Relaxed surfaces of RuNi15Mg8In8 (F-43m)

Miller indices refer to the conventional cell with roughly a = 12.2 Å. A slab's termination, or an adsorbate's site, needn't be the most stable one. Unless it was free, the lattice is the bulk crystal's, which may come from another functional.

A (110) slab (16 In, 16 Mg, 30 Ni and 2 Ru atoms), relaxed in RPBE with the first 32 atoms held:
64
Lattice="8.8697 0 0 0 12.5437 0 0 0 21.0944" pbc="T T F"
Ni 2.213 0 9.423
Ni 6.657 0 9.423
In 0 1.584 9.45
In 4.435 1.569 9.426
Ni 2.222 3.136 9.423
Ni 6.648 3.136 9.423
Mg 0 4.706 9.424
Mg 4.435 4.693 9.412
Ni 2.222 6.272 9.432
Ni 6.648 6.272 9.432
In 0 7.841 9.429
In 4.435 7.855 9.405
Ni 2.213 9.408 9.432
Ni 6.656 9.408 9.432
Mg 0 10.965 9.442
Mg 4.435 10.978 9.431
Ni 4.435 0 11.645
Mg 2.221 1.565 11.645
Mg 6.649 1.565 11.645
Ni 0 3.136 11.645
Ni 4.435 3.142 11.645
In 2.195 4.688 11.645
In 6.674 4.688 11.645
Ni 0 6.278 11.645
Ru 4.435 6.272 11.645
Mg 2.202 7.85 11.645
Mg 6.667 7.85 11.645
Ni 0 9.408 11.645
Ni 4.435 9.402 11.645
In 2.216 10.975 11.645
In 6.654 10.975 11.645
Ni 0 12.538 11.645
In 2.197 4.702 7.04
In 6.673 4.702 7.04
In 2.227 10.965 7.008
In 6.643 10.965 7.008
Mg 2.244 1.576 7.061
Mg 6.625 1.576 7.061
Mg 2.216 7.833 7.104
Mg 6.654 7.833 7.104
Ru 0 12.502 7.332
Ni 0 3.189 7.352
Ni 4.435 3.264 7.37
Ni 4.435 6.143 7.356
Ni 0 6.176 7.385
Ni 0 9.496 7.369
Ni 4.435 9.526 7.381
Ni 4.435 12.428 7.376
Ni 2.222 0.107 13.699
Ni 6.648 0.107 13.699
Ni 2.21 3.001 13.706
Ni 6.66 3.001 13.706
Ni 2.213 6.397 13.692
Ni 6.657 6.397 13.692
Ni 2.206 9.309 13.704
Ni 6.664 9.309 13.704
In 0 1.553 14.04
In 4.435 1.567 14.044
Mg 0 4.704 13.973
Mg 4.435 4.685 13.962
In 4.435 7.861 14.027
Mg 0 10.972 13.97
Mg 4.435 10.976 13.97
In 0 7.841 14.069

A (110) slab (16 In, 16 Mg, 30 Ni and 2 Ru atoms), relaxed in RPBE with the first 32 atoms held:
64
Lattice="8.8697 0 0 0 12.5437 0 0 0 21.0944" pbc="T T F"
Mg 2.244 1.576 5.811
Mg 6.625 1.576 5.811
In 2.197 4.702 5.79
In 6.673 4.702 5.79
In 2.227 10.965 5.758
In 6.643 10.965 5.758
Mg 2.216 7.833 5.854
Mg 6.654 7.833 5.854
Ni 0 3.189 6.102
Ni 4.435 3.264 6.12
Ni 4.435 6.143 6.106
Ni 0 6.176 6.135
Ni 0 9.496 6.119
Ni 4.435 9.526 6.131
Ni 4.435 12.428 6.126
Ru 0 12.502 6.082
Ni 2.213 0 8.173
Ni 6.657 0 8.173
In 0 1.584 8.2
In 4.435 1.569 8.176
Ni 2.222 3.136 8.173
Ni 6.648 3.136 8.173
Mg 0 4.706 8.174
Mg 4.435 4.693 8.162
Ni 2.222 6.272 8.182
Ni 6.648 6.272 8.182
In 0 7.841 8.179
In 4.435 7.855 8.155
Ni 2.213 9.408 8.182
Ni 6.656 9.408 8.182
Mg 0 10.965 8.192
Mg 4.435 10.978 8.181
Mg 2.219 1.562 10.284
Mg 6.651 1.562 10.284
Mg 2.203 7.859 10.281
Mg 6.667 7.859 10.281
Ni 4.435 0.017 10.437
In 2.193 4.685 10.395
In 6.676 4.685 10.395
Ru 4.435 6.277 10.45
Ni 4.435 9.406 10.447
In 2.214 10.983 10.392
In 6.655 10.983 10.392
Ni 0 0.015 10.494
Ni 0 3.111 10.459
Ni 4.435 3.119 10.451
Ni 0 6.292 10.462
Ni 0 9.402 10.46
Ni 2.216 0.159 12.403
Ni 6.654 0.159 12.403
Ni 2.211 2.945 12.404
Ni 6.659 2.945 12.404
Ni 2.21 6.455 12.388
Ni 6.66 6.455 12.388
Ni 2.205 9.263 12.401
Ni 6.664 9.263 12.401
Mg 0 4.705 12.724
Mg 4.435 4.679 12.717
Mg 0 10.968 12.734
Mg 4.435 10.981 12.718
In 0 1.559 12.834
In 4.435 1.562 12.816
In 0 7.847 12.844
In 4.435 7.868 12.803

A (110) slab (16 In, 16 Mg, 30 Ni and 2 Ru atoms), relaxed in RPBE with the first 32 atoms held:
64
Lattice="8.8697 0 0 0 12.5437 0 0 0 21.0944" pbc="T T F"
In 0 1.553 5.805
In 4.435 1.567 5.801
In 0 7.841 5.775
In 4.435 7.861 5.817
Mg 0 4.704 5.872
Mg 4.435 4.685 5.882
Mg 0 10.972 5.874
Mg 4.435 10.976 5.875
Ni 2.222 0.107 6.145
Ni 6.648 0.107 6.145
Ni 2.21 3.001 6.139
Ni 6.66 3.001 6.139
Ni 2.206 9.309 6.14
Ni 6.664 9.309 6.14
Ni 2.213 6.397 6.152
Ni 6.657 6.397 6.152
Ni 4.435 0 8.2
Mg 2.221 1.565 8.2
Mg 6.649 1.565 8.2
Ni 0 3.136 8.2
Ni 4.435 3.142 8.2
In 2.195 4.688 8.2
In 6.674 4.688 8.2
Ni 0 6.278 8.2
Ru 4.435 6.272 8.2
Mg 2.202 7.85 8.2
Mg 6.667 7.85 8.2
Ni 0 9.408 8.2
Ni 4.435 9.402 8.2
In 2.216 10.975 8.2
In 6.654 10.975 8.2
Ni 0 12.538 8.2
Mg 0 4.688 10.338
Mg 4.435 4.691 10.319
Mg 0 10.99 10.339
Mg 4.435 10.972 10.299
In 0 1.576 10.368
In 4.435 1.57 10.426
In 0 7.84 10.408
In 4.435 7.84 10.441
Ni 2.224 3.14 10.489
Ni 6.646 3.14 10.489
Ni 2.217 6.253 10.461
Ni 6.653 6.253 10.461
Ni 2.214 9.425 10.489
Ni 6.656 9.425 10.489
Ni 2.23 12.531 10.48
Ni 6.639 12.531 10.48
Ni 4.435 3.325 12.426
Ni 0 6.14 12.412
Ni 4.435 6.078 12.442
Ni 0 9.526 12.437
Ni 4.435 9.578 12.408
Ni 4.435 12.361 12.412
Ni 0 3.195 12.454
Ru 0 12.501 12.494
Mg 2.222 7.826 12.741
Mg 6.648 7.826 12.741
Mg 2.254 1.572 12.792
Mg 6.616 1.572 12.792
In 2.185 4.698 12.828
In 6.685 4.698 12.828
In 2.218 10.966 12.866
In 6.652 10.966 12.866

A (110) slab with N added as an adsorbate (16 In, 16 Mg, 1 N, 30 Ni and 2 Ru atoms), relaxed in RPBE with the first 32 atoms held:
65
Lattice="8.8697 0 0 0 12.5437 0 0 0 21.0944" pbc="T T F"
In 0 1.553 5.805
In 4.435 1.567 5.801
In 0 7.841 5.775
In 4.435 7.861 5.817
Mg 0 4.704 5.872
Mg 4.435 4.685 5.882
Mg 0 10.972 5.874
Mg 4.435 10.976 5.875
Ni 2.222 0.107 6.145
Ni 6.648 0.107 6.145
Ni 2.21 3.001 6.139
Ni 6.66 3.001 6.139
Ni 2.206 9.309 6.14
Ni 6.664 9.309 6.14
Ni 2.213 6.397 6.152
Ni 6.657 6.397 6.152
Ni 4.435 0 8.2
Mg 2.221 1.565 8.2
Mg 6.649 1.565 8.2
Ni 0 3.136 8.2
Ni 4.435 3.142 8.2
In 2.195 4.688 8.2
In 6.674 4.688 8.2
Ni 0 6.278 8.2
Ru 4.435 6.272 8.2
Mg 2.202 7.85 8.2
Mg 6.667 7.85 8.2
Ni 0 9.408 8.2
Ni 4.435 9.402 8.2
In 2.216 10.975 8.2
In 6.654 10.975 8.2
Ni 0 12.538 8.2
Mg 4.435 4.707 10.331
Mg -0.001 10.975 10.309
Mg 4.435 10.972 10.318
In 0 1.576 10.373
In 4.434 1.55 10.425
Mg 0 4.676 10.352
Ni 2.218 6.281 10.437
Ni 6.652 6.282 10.437
In 0 7.827 10.397
In 4.434 7.859 10.409
Ni 2.232 3.146 10.486
Ni 6.637 3.146 10.486
Ni 2.204 9.422 10.476
Ni 6.666 9.422 10.476
Ni 2.192 12.509 10.53
Ni 6.677 12.51 10.529
Ni 4.432 3.297 12.414
Ni 8.867 6.129 12.409
Ni 4.432 6.177 12.425
Ni 4.433 9.517 12.414
Ni 8.868 9.514 12.402
Ni 4.433 12.366 12.434
Ru 8.868 12.418 12.622
Ni 8.867 3.346 12.66
Mg 2.2 7.831 12.74
Mg 6.665 7.831 12.74
Mg 2.29 1.594 12.784
Mg 6.575 1.594 12.784
In 2.243 4.752 12.804
In 6.622 4.752 12.804
In 2.256 10.913 12.868
In 6.609 10.913 12.868
N 8.867 1.617 13.142

A (110) slab with N added as an adsorbate (16 In, 16 Mg, 1 N, 30 Ni and 2 Ru atoms), relaxed in RPBE with the first 32 atoms held:
65
Lattice="8.8697 0 0 0 12.5437 0 0 0 21.0944" pbc="T T F"
Mg 2.244 1.576 5.811
Mg 6.625 1.576 5.811
In 2.197 4.702 5.79
In 6.673 4.702 5.79
In 2.227 10.965 5.758
In 6.643 10.965 5.758
Mg 2.216 7.833 5.854
Mg 6.654 7.833 5.854
Ni 0 3.189 6.102
Ni 4.435 3.264 6.12
Ni 4.435 6.143 6.106
Ni 0 6.176 6.135
Ni 0 9.496 6.119
Ni 4.435 9.526 6.131
Ni 4.435 12.428 6.126
Ru 0 12.502 6.082
Ni 2.213 0 8.173
Ni 6.657 0 8.173
In 0 1.584 8.2
In 4.435 1.569 8.176
Ni 2.222 3.136 8.173
Ni 6.648 3.136 8.173
Mg 0 4.706 8.174
Mg 4.435 4.693 8.162
Ni 2.222 6.272 8.182
Ni 6.648 6.272 8.182
In 0 7.841 8.179
In 4.435 7.855 8.155
Ni 2.213 9.408 8.182
Ni 6.656 9.408 8.182
Mg 0 10.965 8.192
Mg 4.435 10.978 8.181
Mg 6.666 1.55 10.295
Mg 2.231 1.584 10.328
Mg 2.211 7.836 10.317
Mg 6.682 7.867 10.295
Ni 4.448 0.004 10.407
Ni 4.47 3.116 10.45
In 2.218 4.678 10.373
In 6.682 4.689 10.396
Ni 0.019 9.416 10.436
Ni 4.447 9.412 10.423
In 2.236 10.981 10.388
In 6.667 10.977 10.357
Ni 8.864 3.121 10.451
Ru 4.452 6.297 10.458
Ni 8.868 6.28 10.454
Ni 0.017 12.534 10.466
Ni 2.264 0.141 12.412
Ni 6.703 0.07 12.396
Ni 6.707 2.968 12.4
Ni 6.722 6.426 12.387
Ni 2.267 9.27 12.407
Ni 6.728 9.348 12.402
Ni 2.256 2.915 12.621
Ni 2.314 6.443 12.567
Mg 0.074 10.963 12.741
Mg 4.461 10.978 12.72
In 0.013 1.514 12.795
In 4.515 1.517 12.779
Mg 0.072 4.707 12.764
Mg 4.456 4.675 12.759
In 0.034 7.869 12.792
In 4.537 7.91 12.782
N 2.266 4.687 12.985

A (110) slab with O added as an adsorbate (16 In, 16 Mg, 30 Ni, 1 O and 2 Ru atoms), relaxed in RPBE with the first 32 atoms held:
65
Lattice="8.8697 0 0 0 12.5437 0 0 0 21.0944" pbc="T T F"
In 0 1.553 5.805
In 4.435 1.567 5.801
In 0 7.841 5.775
In 4.435 7.861 5.817
Mg 0 4.704 5.872
Mg 4.435 4.685 5.882
Mg 0 10.972 5.874
Mg 4.435 10.976 5.875
Ni 2.222 0.107 6.145
Ni 6.648 0.107 6.145
Ni 2.21 3.001 6.139
Ni 6.66 3.001 6.139
Ni 2.206 9.309 6.14
Ni 6.664 9.309 6.14
Ni 2.213 6.397 6.152
Ni 6.657 6.397 6.152
Ni 4.435 0 8.2
Mg 2.221 1.565 8.2
Mg 6.649 1.565 8.2
Ni 0 3.136 8.2
Ni 4.435 3.142 8.2
In 2.195 4.688 8.2
In 6.674 4.688 8.2
Ni 0 6.278 8.2
Ru 4.435 6.272 8.2
Mg 2.202 7.85 8.2
Mg 6.667 7.85 8.2
Ni 0 9.408 8.2
Ni 4.435 9.402 8.2
In 2.216 10.975 8.2
In 6.654 10.975 8.2
Ni 0 12.538 8.2
In 0 1.582 10.312
Mg 4.435 4.674 10.339
In 0 7.844 10.349
Mg 4.435 10.995 10.319
In 4.435 1.565 10.412
Mg 0 4.672 10.399
Ni 2.208 6.264 10.44
Ni 6.662 6.264 10.44
In 4.435 7.841 10.446
Mg 0 11.002 10.395
Ni 2.222 0.027 10.494
Ni 6.648 0.027 10.494
Ni 2.223 3.097 10.506
Ni 6.646 3.097 10.506
Ni 2.211 9.419 10.471
Ni 6.658 9.419 10.471
Ni 4.435 6.063 12.45
Ni 0 6.305 12.416
Ni 0 9.368 12.438
Ni 4.435 9.608 12.417
Ru 0 0.136 12.513
Ni 0 2.956 12.524
Ni 4.435 3.468 12.58
Ni 4.435 12.216 12.566
In 2.1 4.72 12.783
In 6.77 4.72 12.783
Mg 2.286 7.834 12.758
Mg 6.584 7.834 12.758
In 2.119 10.958 12.829
In 6.751 10.958 12.829
Mg 2.408 1.564 12.903
Mg 6.462 1.564 12.903
O 4.435 1.565 13.203

A (110) slab with O added as an adsorbate (16 In, 16 Mg, 30 Ni, 1 O and 2 Ru atoms), relaxed in RPBE with the first 32 atoms held:
65
Lattice="8.8697 0 0 0 12.5437 0 0 0 21.0944" pbc="T T F"
Mg 2.244 1.576 5.811
Mg 6.625 1.576 5.811
In 2.197 4.702 5.79
In 6.673 4.702 5.79
In 2.227 10.965 5.758
In 6.643 10.965 5.758
Mg 2.216 7.833 5.854
Mg 6.654 7.833 5.854
Ni 0 3.189 6.102
Ni 4.435 3.264 6.12
Ni 4.435 6.143 6.106
Ni 0 6.176 6.135
Ni 0 9.496 6.119
Ni 4.435 9.526 6.131
Ni 4.435 12.428 6.126
Ru 0 12.502 6.082
Ni 2.213 0 8.173
Ni 6.657 0 8.173
In 0 1.584 8.2
In 4.435 1.569 8.176
Ni 2.222 3.136 8.173
Ni 6.648 3.136 8.173
Mg 0 4.706 8.174
Mg 4.435 4.693 8.162
Ni 2.222 6.272 8.182
Ni 6.648 6.272 8.182
In 0 7.841 8.179
In 4.435 7.855 8.155
Ni 2.213 9.408 8.182
Ni 6.656 9.408 8.182
Mg 0 10.965 8.192
Mg 4.435 10.978 8.181
Mg 2.222 1.581 10.305
Mg 6.667 1.562 10.346
In 6.674 4.685 10.346
Mg 2.199 7.84 10.291
Mg 6.689 7.859 10.345
In 6.655 10.979 10.326
Ni 4.446 0.004 10.41
In 2.219 4.687 10.374
Ni 0.009 9.429 10.44
Ni 4.446 9.403 10.419
In 2.233 10.978 10.397
Ni 4.454 3.133 10.466
Ni 0.001 3.156 10.462
Ni 0.003 6.245 10.47
Ru 4.45 6.286 10.474
Ni 0.009 12.522 10.467
Ni 2.227 0.182 12.408
Ni 6.675 3.125 12.436
Ni 6.69 6.273 12.416
Ni 2.233 9.226 12.403
Ni 6.694 9.454 12.423
Ni 6.67 12.514 12.416
Ni 2.26 6.589 12.525
Ni 2.218 2.788 12.571
Mg 4.383 10.979 12.736
In 4.539 1.526 12.769
In 8.789 1.524 12.779
Mg 0.184 4.708 12.816
Mg 4.262 4.685 12.788
In 4.56 7.909 12.776
In 8.809 7.87 12.791
Mg 0.096 10.964 12.761
O 2.223 4.687 13.159
